Relaxed point defects in Ca5Ga2As6 (Pbam)

Each is one defect in a periodic cell, named by the atoms that it adds and removes. Nearby atoms may have rearranged, and its site needn't be the most stable one. Unless it was free, the lattice is the bulk crystal's, which may come from another functional.

As in place of one Ca atom (As37Ca29Ga12, charge -5), relaxed in r2SCAN:
78
Lattice="-11.3798 0 0 0 0 -12.4294 0 -13.1688 0" pbc="T T T"
Ca -11.282 -12.919 -12.427
Ca -5.727 -6.545 -12.427
Ca -6.725 -3.242 -12.423
As -9.491 -2.23 -12.42
As -11.102 -8.264 -10.651
Ga -1.916 -9.481 -10.396
As -3.894 -7.881 -10.396
As -7.513 -5.259 -10.396
Ga -9.522 -3.666 -10.353
As -5.441 -11.921 -10.333
Ga -7.665 -10.49 -10.27
As -0.179 -5.09 -10.348
Ga -3.697 -2.742 -10.347
As -5.898 -1.224 -10.328
As -1.827 -1.126 -10.32
As -9.45 -12.158 -10.205
Ca -9.493 -6.405 -8.452
Ca -10.355 -9.936 -8.362
As -7.601 -8.862 -8.37
Ca -1.951 -6.713 -8.374
As -3.793 -4.284 -8.378
Ca -5.712 -6.57 -8.338
Ca -1 -3.25 -8.333
As -1.887 -10.791 -8.24
Ca -4.712 -9.822 -8.23
Ca -6.686 -3.344 -8.226
As -9.485 -2.349 -8.204
Ca -11.372 -0.001 -8.205
Ca -7.541 -13.047 -8.082
Ca -3.8 -0.157 -8.137
As -9.571 -11.804 -6.22
As -5.61 -11.604 -6.215
Ga -7.588 -10.171 -6.216
Ga -1.967 -9.315 -6.214
As -11.161 -7.808 -6.216
As -3.853 -7.694 -6.212
As -7.563 -5.483 -6.214
As -0.24 -5.347 -6.221
Ga -9.432 -3.857 -6.208
Ga -3.781 -2.995 -6.213
As -5.743 -1.566 -6.209
As -1.808 -1.344 -6.216
Ca -7.543 -13.053 -4.351
Ca -3.797 -0.169 -4.287
As -1.882 -10.79 -4.194
Ca -4.706 -9.824 -4.199
Ca -6.68 -3.348 -4.199
As -9.479 -2.348 -4.212
Ca -11.373 -0.008 -4.224
Ca -10.356 -9.945 -4.074
Ca -1.947 -6.715 -4.055
Ca -5.708 -6.576 -4.088
As -3.786 -4.293 -4.059
Ca -0.993 -3.254 -4.098
As -7.596 -8.877 -4.05
Ca -9.477 -6.414 -3.975
As -9.455 -12.165 -2.226
Ga -7.666 -10.502 -2.162
As -5.448 -11.933 -2.105
As -0.176 -5.087 -2.083
Ga -9.52 -3.664 -2.068
Ga -3.698 -2.752 -2.081
As -5.904 -1.236 -2.096
As -1.832 -1.129 -2.108
Ga -1.915 -9.48 -2.033
As -3.891 -7.878 -2.028
As -7.51 -5.256 -2.031
As -11.095 -8.273 -1.787
Ca -7.639 -12.967 -0.002
As -1.992 -10.898 -0.003
As -10.335 -9.896 -0.007
Ca -4.714 -9.908 -0.005
As -7.838 -9.168 -0.002
Ca -1.796 -6.732 -0.004
Ca -9.647 -6.343 -0.001
As -3.832 -4.147 0.001
Ca -0.96 -3.167 0
Ca -3.713 -0.195 0

As in place of one Ca atom (As37Ca29Ga12, charge +2, atomic moments summing to 0.5 μB), loosely relaxed in r2SCAN:
78
Lattice="-11.3798 0 0 0 0 -12.4294 0 -13.1688 0" pbc="T T T"
As -7.509 -9.015 -12.426
Ca -9.346 -6.563 -12.421
Ca -6.712 -3.279 -12.427
As -9.68 -11.748 -10.481
As -5.463 -11.941 -10.367
Ga -7.581 -10.351 -10.353
As -3.917 -7.889 -10.367
As -7.471 -5.305 -10.365
Ga -9.42 -3.8 -10.371
Ga -3.747 -2.799 -10.353
As -1.803 -1.271 -10.361
Ga -1.91 -9.306 -10.318
As -11.166 -7.772 -10.343
As -0.216 -5.355 -10.348
As -5.925 -1.222 -10.35
Ca -0.039 -13.15 -8.287
Ca -7.635 -12.989 -8.254
As -1.816 -10.754 -8.286
Ca -4.668 -9.892 -8.285
Ca -10.368 -9.812 -8.261
As -7.524 -8.977 -8.277
Ca -2.05 -6.725 -8.275
Ca -5.697 -6.576 -8.291
Ca -9.352 -6.367 -8.278
As -3.857 -4.186 -8.284
Ca -6.705 -3.27 -8.296
Ca -1.025 -3.27 -8.29
As -9.551 -2.352 -8.312
Ca -3.702 -0.181 -8.285
As -9.591 -11.89 -6.211
As -5.463 -11.939 -6.222
Ga -7.625 -10.382 -6.214
Ga -1.98 -9.355 -6.218
As -3.933 -7.861 -6.217
As -11.189 -7.749 -6.202
As -7.465 -5.268 -6.212
As -0.202 -5.328 -6.22
Ga -9.397 -3.728 -6.212
Ga -3.734 -2.785 -6.216
As -1.785 -1.263 -6.217
As -5.907 -1.226 -6.208
Ca -7.633 -12.982 -4.17
As -1.818 -10.754 -4.15
Ca -4.669 -9.893 -4.15
Ca -10.368 -9.815 -4.166
As -7.524 -8.975 -4.151
Ca -2.052 -6.73 -4.163
Ca -0.037 -13.151 -4.146
Ca -5.698 -6.576 -4.139
Ca -9.347 -6.37 -4.139
As -3.855 -4.188 -4.149
Ca -6.703 -3.27 -4.129
Ca -1.021 -3.272 -4.143
As -9.547 -2.354 -4.113
Ca -3.7 -0.179 -4.147
As -5.463 -11.939 -2.077
Ga -7.583 -10.344 -2.073
Ga -1.913 -9.309 -2.114
As -3.918 -7.889 -2.067
As -11.163 -7.781 -2.064
As -0.211 -5.363 -2.094
As -7.467 -5.306 -2.057
Ga -9.414 -3.8 -2.057
Ga -3.747 -2.802 -2.08
As -1.801 -1.274 -2.075
As -5.921 -1.222 -2.066
As -9.68 -11.743 -1.947
Ca -7.653 -12.982 -0.001
As -1.593 -10.672 -0.003
As -10.373 -10.232 -0.001
Ca -4.64 -9.909 -0.002
Ca -2.02 -6.768 -0.004
Ca -5.689 -6.585 0.001
As -3.863 -4.19 -0.002
Ca -1.03 -3.318 -0.003
As -9.553 -2.388 0.001
Ca -3.73 -0.265 -0.002
Ca -0.044 -0.092 -0.004

As in place of one Ca atom (As37Ca29Ga12, charge -2, atomic moments summing to 0.5 μB), loosely relaxed in r2SCAN:
78
Lattice="-11.3798 0 0 0 0 -12.4294 0 -13.1688 0" pbc="T T T"
Ca -11.316 -12.954 -12.391
Ca -7.66 -12.986 -12.409
As -1.944 -10.835 -12.423
As -7.804 -9.088 -12.426
Ca -6.722 -3.254 -12.427
As -9.51 -2.277 -12.412
Ca -3.696 -0.168 -12.423
As -11.077 -8.127 -10.553
As -5.451 -11.922 -10.352
Ga -1.92 -9.412 -10.401
As -3.902 -7.853 -10.388
As -7.504 -5.285 -10.379
As -0.187 -5.254 -10.357
Ga -9.49 -3.738 -10.372
Ga -3.702 -2.766 -10.371
As -1.776 -1.216 -10.361
Ga -7.663 -10.462 -10.294
As -5.883 -1.222 -10.329
As -9.495 -12.074 -10.242
Ca -9.449 -6.407 -8.366
As -1.838 -10.77 -8.276
Ca -10.344 -9.917 -8.326
Ca -4.659 -9.87 -8.293
As -7.523 -8.97 -8.284
Ca -1.985 -6.736 -8.319
Ca -5.707 -6.574 -8.309
As -3.847 -4.19 -8.302
Ca -6.717 -3.292 -8.288
Ca -0.994 -3.284 -8.327
As -9.526 -2.376 -8.255
Ca -3.677 -0.164 -8.289
Ca -11.368 -0.001 -8.263
Ca -7.655 -13.038 -8.213
As -9.589 -11.873 -6.196
As -5.465 -11.923 -6.226
Ga -7.651 -10.356 -6.205
Ga -1.949 -9.349 -6.213
As -11.161 -7.799 -6.195
As -3.901 -7.822 -6.21
As -7.504 -5.339 -6.208
As -0.235 -5.344 -6.231
Ga -9.434 -3.802 -6.209
Ga -3.703 -2.797 -6.223
As -1.776 -1.265 -6.225
As -5.862 -1.236 -6.201
Ca -11.373 -13.154 -4.152
Ca -7.655 -13.017 -4.184
As -1.852 -10.787 -4.176
As -9.499 -2.319 -4.2
Ca -3.684 -0.157 -4.152
Ca -10.365 -9.909 -4.069
Ca -4.664 -9.871 -4.142
As -7.533 -8.965 -4.125
Ca -1.974 -6.683 -4.096
Ca -5.707 -6.564 -4.115
As -3.848 -4.171 -4.142
Ca -6.72 -3.28 -4.135
Ca -0.986 -3.236 -4.116
Ca -9.471 -6.392 -4.016
As -9.526 -12.029 -2.107
As -5.455 -11.925 -2.092
Ga -7.65 -10.452 -2.12
As -3.893 -7.864 -2.059
As -7.507 -5.252 -2.06
As -0.197 -5.095 -2.122
Ga -9.532 -3.674 -2.081
Ga -3.697 -2.746 -2.073
As -5.895 -1.217 -2.065
As -1.802 -1.152 -2.069
Ga -1.904 -9.443 -2.043
As -11.094 -8.188 -1.812
As -10.315 -9.784 -0.053
Ca -1.862 -6.718 -0.053
Ca -9.586 -6.315 -0.081
Ca -4.696 -9.89 -0.007
Ca -5.74 -6.556 -0.015
As -3.839 -4.169 -0.013
Ca -0.966 -3.215 -0.039

As in place of one Ga atom (As37Ca30Ga11, charge -2), loosely relaxed in r2SCAN:
78
Lattice="-11.3798 0 0 0 0 -12.4294 0 -13.1688 0" pbc="T T T"
As -7.562 -8.974 -12.407
Ca -1.955 -6.784 -12.352
Ca -5.691 -6.578 -12.402
As -3.827 -4.189 -12.417
Ca -0.918 -3.294 -12.386
Ca -10.453 -9.859 -12.348
Ca -9.439 -6.412 -12.338
As -9.593 -11.967 -10.361
As -5.484 -11.945 -10.36
Ga -7.673 -10.406 -10.357
Ga -1.948 -9.518 -10.355
As -3.936 -7.93 -10.355
As -0.027 -7.939 -10.352
As -7.431 -5.314 -10.358
As -11.153 -5.104 -10.36
As -9.252 -3.374 -10.365
Ga -3.717 -2.773 -10.36
As -5.936 -1.231 -10.354
As -1.794 -1.218 -10.358
Ca -10.454 -9.862 -8.365
Ca -1.963 -6.783 -8.36
Ca -9.437 -6.406 -8.372
Ca -0.013 -13.16 -8.261
Ca -4.706 -9.906 -8.285
As -7.568 -8.973 -8.305
Ca -5.696 -6.581 -8.312
As -3.825 -4.19 -8.304
Ca -6.733 -3.259 -8.284
Ca -0.909 -3.295 -8.331
Ca -3.715 -0.206 -8.261
Ca -7.694 -12.965 -8.24
As -1.919 -10.882 -8.228
As -9.499 -2.234 -7.991
As -5.509 -11.935 -6.205
As -9.64 -11.841 -6.204
Ga -7.696 -10.341 -6.216
Ga -1.98 -9.406 -6.221
As -3.914 -7.864 -6.223
As -11.176 -7.838 -6.225
As -0.238 -5.376 -6.228
As -7.489 -5.321 -6.222
Ga -9.446 -3.807 -6.16
Ga -3.702 -2.816 -6.217
As -1.771 -1.306 -6.204
As -5.894 -1.235 -6.192
Ca -7.705 -12.975 -4.141
As -1.862 -10.794 -4.14
Ca -4.696 -9.895 -4.14
Ca -10.405 -9.84 -4.145
As -7.542 -8.948 -4.146
Ca -1.988 -6.792 -4.144
Ca -5.701 -6.58 -4.144
Ca -9.402 -6.414 -4.145
As -3.856 -4.213 -4.146
Ca -6.719 -3.282 -4.144
Ca -0.998 -3.342 -4.141
As -9.554 -2.41 -4.139
Ca -3.705 -0.202 -4.144
Ca -0.005 -0.017 -4.14
As -5.517 -11.936 -2.089
As -9.647 -11.825 -2.083
Ga -7.703 -10.333 -2.067
Ga -1.977 -9.4 -2.062
As -3.915 -7.862 -2.06
As -11.173 -7.833 -2.058
As -0.24 -5.372 -2.059
As -7.49 -5.328 -2.064
Ga -9.449 -3.817 -2.13
Ga -3.711 -2.811 -2.073
As -1.781 -1.301 -2.084
As -5.9 -1.24 -2.084
As -9.51 -2.235 -0.313
Ca -7.694 -12.965 -0.052
As -1.916 -10.875 -0.058
Ca -0.016 -13.157 -0.028
Ca -4.705 -9.905 0
Ca -6.739 -3.258 0.001
Ca -3.72 -0.205 -0.024

As in place of one Ga atom (As37Ca30Ga11, charge -4), relaxed in r2SCAN:
78
Lattice="-11.3798 0 0 0 0 -12.4294 0 -13.1688 0" pbc="T T T"
As -1.982 -10.976 -12.411
Ca -10.508 -9.895 -12.417
Ca -6.731 -3.269 -12.418
Ga -7.698 -10.382 -10.361
Ga -1.955 -9.527 -10.363
As -0.028 -7.957 -10.371
As -3.919 -7.919 -10.374
As -7.411 -5.404 -10.392
As -11.156 -5.088 -10.371
As -9.259 -3.385 -10.374
Ga -3.697 -2.786 -10.362
As -9.598 -11.952 -10.346
As -5.493 -11.939 -10.341
As -5.929 -1.233 -10.338
As -1.799 -1.219 -10.342
Ca -10.468 -9.843 -8.37
Ca -1.947 -6.794 -8.367
Ca -9.437 -6.41 -8.394
Ca -0.024 -13.147 -8.261
Ca -4.695 -9.887 -8.277
As -7.567 -8.96 -8.308
Ca -5.687 -6.586 -8.321
As -3.829 -4.203 -8.311
Ca -6.77 -3.285 -8.311
Ca -0.906 -3.299 -8.338
Ca -3.716 -0.204 -8.253
Ca -7.701 -12.955 -8.236
As -1.925 -10.868 -8.22
As -9.516 -2.209 -7.982
As -5.534 -11.93 -6.213
As -9.655 -11.814 -6.22
Ga -7.721 -10.319 -6.212
Ga -1.977 -9.394 -6.205
As -11.155 -7.833 -6.215
As -3.893 -7.832 -6.199
As -0.254 -5.371 -6.217
As -7.513 -5.343 -6.206
Ga -9.452 -3.817 -6.152
Ga -3.686 -2.841 -6.218
As -5.88 -1.253 -6.215
As -1.769 -1.327 -6.215
Ca -7.696 -12.98 -4.17
As -1.923 -10.89 -4.22
As -9.492 -2.302 -4.211
Ca -3.72 -0.21 -4.171
Ca -0.01 -0.011 -4.168
Ca -10.459 -9.884 -4.08
Ca -4.693 -9.893 -4.138
As -7.567 -8.954 -4.127
Ca -5.702 -6.582 -4.092
As -3.833 -4.213 -4.132
Ca -6.719 -3.286 -4.147
Ca -0.951 -3.298 -4.082
Ca -1.882 -6.781 -3.999
Ca -9.513 -6.419 -3.992
As -9.604 -11.957 -2.09
As -5.514 -11.943 -2.092
Ga -7.727 -10.38 -2.075
Ga -1.903 -9.586 -2.061
As -11.34 -8.11 -2.054
As -3.896 -7.935 -2.062
As -7.503 -5.251 -2.065
As -0.078 -5.075 -2.051
Ga -9.505 -3.617 -2.118
Ga -3.684 -2.784 -2.075
As -5.898 -1.247 -2.087
As -1.816 -1.192 -2.087
As -9.432 -2.109 -0.2
Ca -1.848 -6.788 -0.06
Ca -0.023 -13.147 -0.006
Ca -7.657 -12.932 -0.025
Ca -4.7 -9.909 -0.006
As -7.586 -8.989 -0.004
Ca -5.679 -6.588 -0.024
Ca -9.53 -6.407 -0.03
As -3.796 -4.182 -0.001
Ca -0.859 -3.247 -0.005
Ca -3.739 -0.222 -0.005

As in place of one Ga atom (As37Ca30Ga11, charge -6), loosely relaxed in r2SCAN:
78
Lattice="-11.3798 0 0 0 0 -12.4294 0 -13.1688 0" pbc="T T T"
Ca -0.018 -13.157 -12.418
Ca -7.611 -12.866 -12.422
As -1.982 -10.963 -12.382
Ca -3.712 -0.24 -12.416
As -11.357 -8.042 -10.384
As -3.96 -7.864 -10.368
As -0.073 -5.526 -10.383
As -7.594 -5.181 -10.369
As -9.472 -3.513 -10.364
As -9.61 -11.9 -10.343
As -5.49 -11.906 -10.344
Ga -7.745 -10.316 -10.341
Ga -2.057 -9.498 -10.347
Ga -3.628 -2.84 -10.341
As -1.726 -1.299 -10.337
As -5.85 -1.225 -10.349
As -7.663 -8.827 -8.355
As -3.724 -4.32 -8.356
As -2.001 -10.931 -8.304
Ca -0.859 -3.332 -8.278
Ca -0.016 -13.153 -8.242
Ca -7.536 -12.894 -8.177
Ca -10.495 -9.897 -8.232
Ca -4.758 -9.84 -8.214
Ca -1.892 -6.822 -8.212
Ca -5.696 -6.569 -8.235
Ca -9.566 -6.43 -8.193
Ca -6.612 -3.277 -8.206
As -9.329 -2.11 -8.231
Ca -3.794 -0.204 -8.163
As -9.574 -11.883 -6.227
As -5.682 -11.623 -6.215
Ga -7.659 -10.18 -6.21
Ga -1.951 -9.555 -6.199
As -11.364 -8.104 -6.198
As -3.868 -7.808 -6.188
As -7.522 -5.345 -6.213
As -0.008 -5.071 -6.21
Ga -9.432 -3.622 -6.204
Ga -3.707 -2.979 -6.211
As -5.671 -1.512 -6.21
As -1.779 -1.309 -6.239
Ca -7.556 -12.956 -4.276
Ca -3.792 -0.223 -4.26
As -2.017 -10.999 -4.163
Ca -4.746 -9.856 -4.2
Ca -6.621 -3.302 -4.207
As -9.355 -2.168 -4.161
Ca -0.003 -0.007 -4.21
Ca -10.505 -9.923 -4.148
As -7.665 -8.854 -4.067
Ca -1.809 -6.787 -4.128
Ca -5.693 -6.578 -4.123
Ca -9.578 -6.402 -4.135
As -3.704 -4.317 -4.072
Ca -0.861 -3.258 -4.144
As -9.577 -11.985 -2.096
As -5.49 -11.919 -2.078
Ga -7.738 -10.361 -2.105
Ga -1.954 -9.618 -2.077
As -0.018 -8.119 -2.073
As -3.916 -7.936 -2.071
As -7.466 -5.228 -2.063
As -11.352 -5.068 -2.062
Ga -9.419 -3.583 -2.11
Ga -3.635 -2.811 -2.091
As -5.866 -1.227 -2.085
As -1.778 -1.212 -2.073
Ca -10.494 -9.929 -0.056
Ca -1.904 -6.825 -0.1
Ca -5.696 -6.574 -0.061
Ca -9.547 -6.452 -0.117
Ca -4.712 -9.9 -0.008
As -7.597 -8.971 -0.011
As -3.783 -4.198 -0.006
Ca -0.852 -3.315 -0.007
Ca -6.655 -3.221 -0.017
As -9.354 -2.097 -0.04

As in place of one Ga atom (As37Ca30Ga11, charge -1, atomic moments summing to 0.5 μB), relaxed in r2SCAN:
78
Lattice="-11.3798 0 0 0 0 -12.4294 0 -13.1688 0" pbc="T T T"
Ca -10.431 -9.874 -12.386
As -7.561 -8.965 -12.411
Ca -1.975 -6.789 -12.373
Ca -5.701 -6.569 -12.416
Ca -9.437 -6.431 -12.374
As -3.83 -4.193 -12.419
Ca -0.929 -3.326 -12.377
As -9.596 -11.942 -10.359
As -5.475 -11.936 -10.361
Ga -7.672 -10.391 -10.357
Ga -1.995 -9.495 -10.355
As -11.367 -7.976 -10.358
As -3.956 -7.904 -10.357
As -11.35 -5.37 -10.358
As -7.52 -5.212 -10.357
As -9.427 -3.48 -10.36
Ga -3.716 -2.779 -10.36
As -1.77 -1.254 -10.359
As -5.91 -1.223 -10.354
Ca -0.017 -13.159 -8.27
Ca -7.671 -12.945 -8.257
Ca -10.433 -9.874 -8.33
Ca -4.709 -9.899 -8.282
As -7.565 -8.966 -8.302
Ca -1.981 -6.788 -8.343
Ca -5.704 -6.573 -8.297
Ca -9.437 -6.431 -8.337
As -3.831 -4.195 -8.302
Ca -0.927 -3.328 -8.34
Ca -6.7 -3.238 -8.265
Ca -3.702 -0.201 -8.267
As -1.909 -10.856 -8.24
As -9.477 -2.235 -8.069
As -9.626 -11.856 -6.208
As -5.494 -11.926 -6.207
Ga -7.686 -10.343 -6.212
Ga -1.984 -9.395 -6.22
As -3.919 -7.857 -6.221
As -11.179 -7.826 -6.221
As -0.227 -5.363 -6.225
As -7.48 -5.315 -6.224
Ga -9.428 -3.804 -6.18
Ga -3.704 -2.811 -6.22
As -1.758 -1.314 -6.215
As -5.887 -1.221 -6.193
Ca -7.697 -12.973 -4.142
As -1.853 -10.784 -4.142
Ca -4.693 -9.89 -4.142
Ca -10.394 -9.841 -4.142
As -7.54 -8.948 -4.144
Ca -1.992 -6.778 -4.142
Ca -5.697 -6.576 -4.143
Ca -9.402 -6.406 -4.143
As -3.852 -4.204 -4.146
Ca -6.707 -3.272 -4.143
Ca -0.997 -3.331 -4.143
As -9.545 -2.397 -4.141
Ca -3.692 -0.198 -4.144
Ca -0.002 -0.007 -4.142
As -5.496 -11.927 -2.087
As -9.626 -11.848 -2.081
Ga -7.685 -10.34 -2.072
Ga -1.984 -9.391 -2.065
As -3.922 -7.857 -2.063
As -11.179 -7.821 -2.062
As -0.227 -5.358 -2.062
As -7.482 -5.317 -2.061
Ga -9.43 -3.806 -2.109
Ga -3.708 -2.807 -2.071
As -1.763 -1.309 -2.072
As -5.891 -1.224 -2.084
As -9.48 -2.235 -0.223
Ca -0.017 -13.156 -0.018
Ca -7.671 -12.945 -0.032
As -1.906 -10.85 -0.047
Ca -4.708 -9.898 -0.004
Ca -6.703 -3.238 -0.019
Ca -3.705 -0.199 -0.018

As in place of one Ga atom (As37Ca30Ga11, charge +1, atomic moments summing to 0.5 μB), relaxed in r2SCAN:
78
Lattice="-11.3798 0 0 0 0 -12.4294 0 -13.1688 0" pbc="T T T"
Ca -0.024 -13.142 -12.422
As -7.548 -8.962 -12.425
As -3.847 -4.201 -12.425
As -9.604 -11.894 -10.36
As -5.472 -11.932 -10.36
Ga -7.662 -10.369 -10.356
Ga -2.01 -9.412 -10.358
As -3.947 -7.866 -10.356
As -11.216 -7.837 -10.361
As -7.54 -5.22 -10.368
As -9.484 -3.718 -10.379
Ga -3.725 -2.793 -10.359
As -1.757 -1.298 -10.356
As -5.899 -1.223 -10.355
As -0.267 -5.416 -10.332
Ca -0.025 -13.143 -8.292
Ca -7.656 -12.939 -8.289
As -1.856 -10.779 -8.277
Ca -10.383 -9.866 -8.287
Ca -4.702 -9.9 -8.278
As -7.546 -8.965 -8.288
Ca -2.021 -6.798 -8.254
Ca -5.694 -6.589 -8.252
Ca -9.433 -6.44 -8.266
As -3.855 -4.202 -8.29
Ca -1.016 -3.317 -8.267
Ca -6.673 -3.236 -8.256
Ca -3.692 -0.185 -8.283
As -9.511 -2.314 -8.203
As -9.607 -11.9 -6.218
As -5.474 -11.93 -6.214
Ga -7.66 -10.374 -6.211
Ga -1.977 -9.38 -6.207
As -3.928 -7.87 -6.204
As -11.179 -7.815 -6.21
As -0.223 -5.359 -6.196
As -7.474 -5.31 -6.223
Ga -9.425 -3.831 -6.19
Ga -3.73 -2.789 -6.212
As -1.771 -1.285 -6.215
As -5.897 -1.217 -6.205
Ca -6.69 -3.262 -4.152
As -9.544 -2.386 -4.157
Ca -0.005 -13.165 -4.141
Ca -7.684 -12.976 -4.145
As -1.842 -10.779 -4.145
Ca -10.378 -9.86 -4.143
Ca -4.695 -9.9 -4.141
As -7.539 -8.969 -4.143
Ca -2.002 -6.764 -4.131
Ca -5.691 -6.586 -4.145
Ca -9.396 -6.427 -4.143
As -3.854 -4.197 -4.141
Ca -1.017 -3.31 -4.134
Ca -3.691 -0.182 -4.141
As -9.607 -11.894 -2.067
As -5.476 -11.929 -2.078
Ga -7.664 -10.368 -2.075
Ga -1.985 -9.382 -2.08
As -3.929 -7.869 -2.075
As -11.181 -7.811 -2.078
As -0.213 -5.355 -2.052
As -7.463 -5.306 -2.073
Ga -9.408 -3.819 -2.117
Ga -3.726 -2.79 -2.072
As -1.769 -1.283 -2.065
As -5.897 -1.216 -2.083
As -9.496 -2.301 -0.115
Ca -7.651 -12.933 -0.003
As -1.861 -10.775 -0.01
Ca -10.387 -9.864 -0.001
Ca -4.706 -9.899 -0.003
Ca -2.007 -6.796 -0.005
Ca -5.682 -6.585 -0.035
Ca -9.409 -6.443 -0.037
Ca -1.008 -3.314 0
Ca -6.662 -3.231 -0.04
Ca -3.695 -0.184 -0.002

One Ca vacancy (As72Ca59Ga24, charge -2), relaxed in r2SCAN:
155
Lattice="11.3798 0 12.4294 -11.3798 0 12.4294 11.3798 -13.1688 0" pbc="T T T"
Ca 5.69 -6.584 0
Ga 9.4 -9.383 2.047
As 7.45 -7.851 2.077
As 3.93 -5.318 2.082
Ga 1.981 -3.786 2.052
Ca 0 0 4.036
As 9.546 -10.777 4.137
Ca 6.701 -9.902 4.135
Ca 9.397 -6.792 4.133
Ca 1.982 -6.377 4.137
Ca 4.678 -3.267 4.139
As 1.834 -2.392 4.142
Ca 5.69 -6.584 4.15
As 5.905 -11.939 6.209
As 13.151 -11.886 6.218
Ga 3.727 -10.374 6.215
Ga 9.422 -9.385 6.21
As 7.471 -7.873 6.212
As 11.6 -7.813 6.218
As -0.221 -5.355 6.209
As 3.908 -5.294 6.217
Ga 1.957 -3.784 6.215
Ga 7.653 -2.793 6.208
As -1.771 -1.282 6.215
As 5.474 -1.229 6.22
Ca 3.697 -12.978 8.288
Ca 15.077 -12.98 8.292
As 9.55 -10.774 8.291
Ca 1.034 -9.867 8.302
Ca 6.7 -9.9 8.289
Ca 12.392 -9.847 8.291
As 3.873 -8.953 8.268
As 15.234 -8.97 8.294
Ca 9.391 -6.762 8.286
Ca 5.69 -6.584 8.277
Ca 1.989 -6.406 8.289
As -3.854 -4.198 8.289
As 7.506 -4.215 8.261
Ca -1.012 -3.321 8.287
Ca 4.68 -3.268 8.293
Ca 10.346 -3.302 8.298
As 1.83 -2.393 8.296
Ca -3.697 -0.189 8.288
Ca 7.681 -0.19 8.285
Ca 0 0.001 8.272
As 1.835 -11.89 10.323
Ga 3.74 -10.384 10.34
Ga 7.64 -2.787 10.334
As 9.546 -1.282 10.317
As 5.937 -11.942 10.35
As 13.152 -11.883 10.363
As 17.287 -11.944 10.359
Ga 15.116 -10.381 10.363
Ga 9.426 -9.36 10.365
As 7.471 -7.859 10.356
As 0.213 -7.837 10.374
As 11.594 -7.796 10.366
As -0.214 -5.372 10.356
As 3.909 -5.309 10.361
As 11.165 -5.331 10.365
Ga 1.954 -3.808 10.37
Ga -3.737 -2.787 10.358
As -1.772 -1.286 10.358
As -5.908 -1.224 10.371
As 5.445 -1.227 10.363
Ca 3.549 -13.03 12.432
Ca 15.087 -12.985 12.431
As -1.837 -10.775 12.427
As 9.545 -10.776 12.427
Ca 0.982 -10.082 12.43
Ca 6.682 -9.9 12.427
Ca 18.092 -9.894 12.427
Ca 12.387 -9.841 12.431
As 3.848 -8.985 12.432
As 15.23 -8.97 12.432
Ca -1.982 -6.811 12.428
Ca 9.382 -6.68 12.428
Ca 5.69 -6.584 12.429
Ca 1.997 -6.488 12.431
Ca 13.362 -6.358 12.431
As -3.851 -4.198 12.427
As 7.531 -4.184 12.427
Ca -6.712 -3.275 12.432
Ca -1.008 -3.327 12.427
Ca 4.697 -3.268 12.431
Ca 10.398 -3.086 12.429
As 1.834 -2.392 12.432
As 13.217 -2.394 12.432
Ca -3.708 -0.183 12.428
Ca 7.83 -0.139 12.427
Ca 0 0 12.429
As 1.834 -11.886 14.541
As 5.935 -11.942 14.496
As 13.152 -11.882 14.5
As 17.288 -11.945 14.487
Ga 3.74 -10.381 14.525
Ga 15.117 -10.382 14.501
Ga 9.425 -9.36 14.489
As 7.471 -7.86 14.498
As 0.214 -7.837 14.494
As 11.594 -7.796 14.502
As -0.215 -5.372 14.493
As 3.908 -5.309 14.502
As 11.167 -5.331 14.485
Ga 1.954 -3.808 14.494
Ga -3.737 -2.787 14.496
Ga 7.639 -2.784 14.519
As -1.772 -1.286 14.496
As 9.545 -1.279 14.536
As -5.907 -1.224 14.499
As 5.443 -1.226 14.508
Ca 3.698 -12.978 16.573
Ca 15.076 -12.979 16.57
As 9.549 -10.775 16.562
Ca 1.034 -9.866 16.561
Ca 6.699 -9.9 16.565
Ca 12.392 -9.847 16.572
As 3.873 -8.954 16.598
As 15.234 -8.97 16.57
Ca 9.391 -6.762 16.569
Ca 5.69 -6.584 16.582
Ca 1.988 -6.406 16.573
As -3.854 -4.198 16.565
As 7.506 -4.215 16.59
Ca -1.013 -3.321 16.568
Ca 4.68 -3.268 16.569
Ca 10.345 -3.301 16.556
As 1.83 -2.394 16.567
Ca -3.697 -0.189 16.567
Ca 7.682 -0.19 16.571
Ca 0 0 16.586
As 5.905 -11.939 18.638
As 13.151 -11.886 18.644
Ga 9.422 -9.385 18.644
As 7.471 -7.874 18.642
As 11.601 -7.813 18.649
As -0.221 -5.355 18.64
As 3.908 -5.295 18.647
Ga 1.958 -3.784 18.649
Ga 7.653 -2.794 18.644
As -1.771 -1.282 18.641
Ga 3.727 -10.375 18.651
As 5.475 -1.229 18.65
As 9.546 -10.777 20.717
Ca 6.701 -9.901 20.72
Ca 9.397 -6.791 20.721
Ca 5.689 -6.584 20.708
Ca 1.982 -6.377 20.725
Ca 4.678 -3.266 20.724
As 1.834 -2.391 20.722
Ca 0 0.001 20.823
Ga 9.399 -9.382 22.807
As 7.45 -7.85 22.777
As 3.93 -5.317 22.782
Ga 1.98 -3.786 22.812
